Relaxed crystal structures

InAlCl4 (Pnma), relaxed in r2SCAN+rVV10:
{"group": "Pnma", "cell": {"a": 10.508, "b": 6.947, "c": 9.266}, "sites": [["In", "4c", 0.2014, 0.25, 0.2247], ["Al", "4c", 0.0666, 0.25, 0.6873], ["Cl", "4c", 0.2405, 0.25, 0.5659], ["Cl", "4c", 0.4014, 0.25, 0.9473], ["Cl", "8d", 0.0667, 0.0011, 0.8246]]}

BaCaCl4 (C2/c), relaxed in r2SCAN+rVV10:
{"group": "I2/a", "cell": {"a": 7.239, "b": 14.446, "c": 6.923, "beta": 99.08}, "sites": [["Ba", "4e", 0.25, 0.1154, 0], ["Ca", "4e", 0.25, 0.6626, 0], ["Cl", "8f", 0.0064, 0.7225, 0.2434], ["Cl", "8f", 0.9062, 0.4682, 0.2441]]}

BaCaCl4 (P21/m), relaxed in r2SCAN+rVV10:
{"group": "P2_1/m", "cell": {"a": 7.696, "b": 4.659, "c": 8.836, "beta": 95.63}, "sites": [["Ba", "2e", 0.2531, 0.25, 0.117], ["Ca", "2e", 0.7469, 0.25, 0.4161], ["Cl", "2e", 0.132, 0.25, 0.447], ["Cl", "2e", 0.6568, 0.25, 0.1085], ["Cl", "2e", -0.0033, 0.25, 0.8296], ["Cl", "2e", 0.5353, 0.25, 0.6559]]}

BaCaCl4 (P21/c), relaxed in r2SCAN+rVV10:
{"group": "P2_1/n", "cell": {"a": 9.318, "b": 9.17, "c": 7.34, "beta": 89.08}, "sites": [["Ba", "4e", 0.1239, 0.1186, 0.2559], ["Ca", "4e", 0.6249, 0.0797, 0.2298], ["Cl", "4e", 0.1256, 0.4267, 0.1095], ["Cl", "4e", 0.6319, 0.4052, 0.1886], ["Cl", "4e", 0.1577, 0.8374, 0.0153], ["Cl", "4e", 0.5943, 0.8351, 0.007]]}

BaCaCl4 (P212121), relaxed in r2SCAN+rVV10:
{"group": "P2_12_12_1", "cell": {"a": 13.689, "b": 7.158, "c": 6.943}, "sites": [["Ba", "4a", 0.1223, 0.4442, 0.2636], ["Ca", "4a", 0.8949, 0.5353, 0.7298], ["Cl", "4a", 0.2186, 0.0828, 0.115], ["Cl", "4a", 0.818, 0.8833, 0.805], ["Cl", "4a", 0.9736, 0.2567, 0.9903], ["Cl", "4a", 0.033, 0.7335, 0.988]]}

BaCaCl4 (P21/c), relaxed in r2SCAN+rVV10:
{"group": "P2_1/c", "cell": {"a": 9.915, "b": 7.152, "c": 10.208, "beta": 96.04}, "sites": [["Ba", "4e", 0.3507, 0.7715, 0.1069], ["Ca", "4e", 0.1579, 0.2836, 0.3132], ["Cl", "4e", 0.1605, 0.116, 0.0714], ["Cl", "4e", 0.0759, 0.5967, 0.1711], ["Cl", "4e", 0.3905, 0.5073, 0.3446], ["Cl", "4e", 0.3498, 0.0139, 0.3787]]}

BaCaCl4 (P21/c), relaxed in r2SCAN+rVV10:
{"group": "P2_1/c", "cell": {"a": 9.116, "b": 8.954, "c": 7.595, "beta": 90.32}, "sites": [["Ba", "4e", 0.1287, 0.1101, 0.2532], ["Ca", "4e", 0.6159, 0.1091, 0.2379], ["Cl", "4e", 0.1479, 0.4392, 0.1515], ["Cl", "4e", 0.6069, 0.4124, 0.1389], ["Cl", "4e", 0.13, 0.822, 0.02], ["Cl", "4e", 0.6183, 0.847, 0.0192]]}
